Relaxed crystal structures

CrTiVSe4 (Cm), relaxed in r2SCAN:
{"group": "Cm", "cell": {"a": 13.448, "b": 3.649, "c": 6.382, "beta": 117.02}, "sites": [["Cr", "2a", 0, 0, 0], ["Ti", "2a", 0.4848, 0, 0.4303], ["V", "2a", 0.742, 0, 0.7253], ["Se", "2a", 0.1095, 0, 0.7518], ["Se", "2a", 0.3799, 0, 0.7032], ["Se", "2a", 0.6237, 0, 0.2631], ["Se", "2a", 0.861, 0, 0.1708]]}

CrTiNbSe4 (Cm), relaxed in r2SCAN:
{"group": "Cm", "cell": {"a": 13.579, "b": 3.634, "c": 6.587, "beta": 118.47}, "sites": [["Cr", "2a", 0, 0, 0], ["Ti", "2a", 0.4937, 0, 0.4352], ["Nb", "2a", 0.7331, 0, 0.7062], ["Se", "2a", 0.1051, 0, 0.7522], ["Se", "2a", 0.3755, 0, 0.6839], ["Se", "2a", 0.6253, 0, 0.2571], ["Se", "2a", 0.8647, 0, 0.165]]}

TiVMoSe4 (Cm), relaxed in r2SCAN:
{"group": "Cm", "cell": {"a": 13.57, "b": 3.496, "c": 6.28, "beta": 116.3}, "sites": [["Mo", "2a", 0, 0, 0], ["Ti", "2a", 0.4892, 0, 0.3655], ["V", "2a", 0.7481, 0, 0.6984], ["Se", "2a", 0.1062, 0, 0.7092], ["Se", "2a", 0.3833, 0, 0.6664], ["Se", "2a", 0.6395, 0, 0.2406], ["Se", "2a", 0.8513, 0, 0.1411]]}

CrTiVS4 (Cm), relaxed in r2SCAN:
{"group": "Cm", "cell": {"a": 12.809, "b": 3.474, "c": 6.031, "beta": 117.11}, "sites": [["Cr", "2a", 0, 0, 0], ["Ti", "2a", 0.4829, 0, 0.4404], ["V", "2a", 0.7368, 0, 0.7229], ["S", "2a", 0.109, 0, 0.7528], ["S", "2a", 0.3774, 0, 0.7042], ["S", "2a", 0.6203, 0, 0.2635], ["S", "2a", 0.8638, 0, 0.1683]]}

MgTiMoSe4 (Cm), relaxed in r2SCAN:
{"group": "Cm", "cell": {"a": 14.088, "b": 3.513, "c": 6.239, "beta": 114.19}, "sites": [["Mo", "2a", 0, 0, 0], ["Ti", "2a", 0.4909, 0, 0.3705], ["Mg", "2a", 0.7443, 0, 0.697], ["Se", "2a", 0.0993, 0, 0.7011], ["Se", "2a", 0.3895, 0, 0.675], ["Se", "2a", 0.6332, 0, 0.2247], ["Se", "2a", 0.8589, 0, 0.154]]}

ScCrVSe4 (Cm), relaxed in r2SCAN:
{"group": "Cm", "cell": {"a": 13.684, "b": 3.708, "c": 6.519, "beta": 117.46}, "sites": [["Cr", "2a", 0, 0, 0], ["Sc", "2a", 0.4837, 0, 0.446], ["V", "2a", 0.7409, 0, 0.7234], ["Se", "2a", 0.1129, 0, 0.7609], ["Se", "2a", 0.3757, 0, 0.7049], ["Se", "2a", 0.6213, 0, 0.261], ["Se", "2a", 0.8623, 0, 0.1606]]}
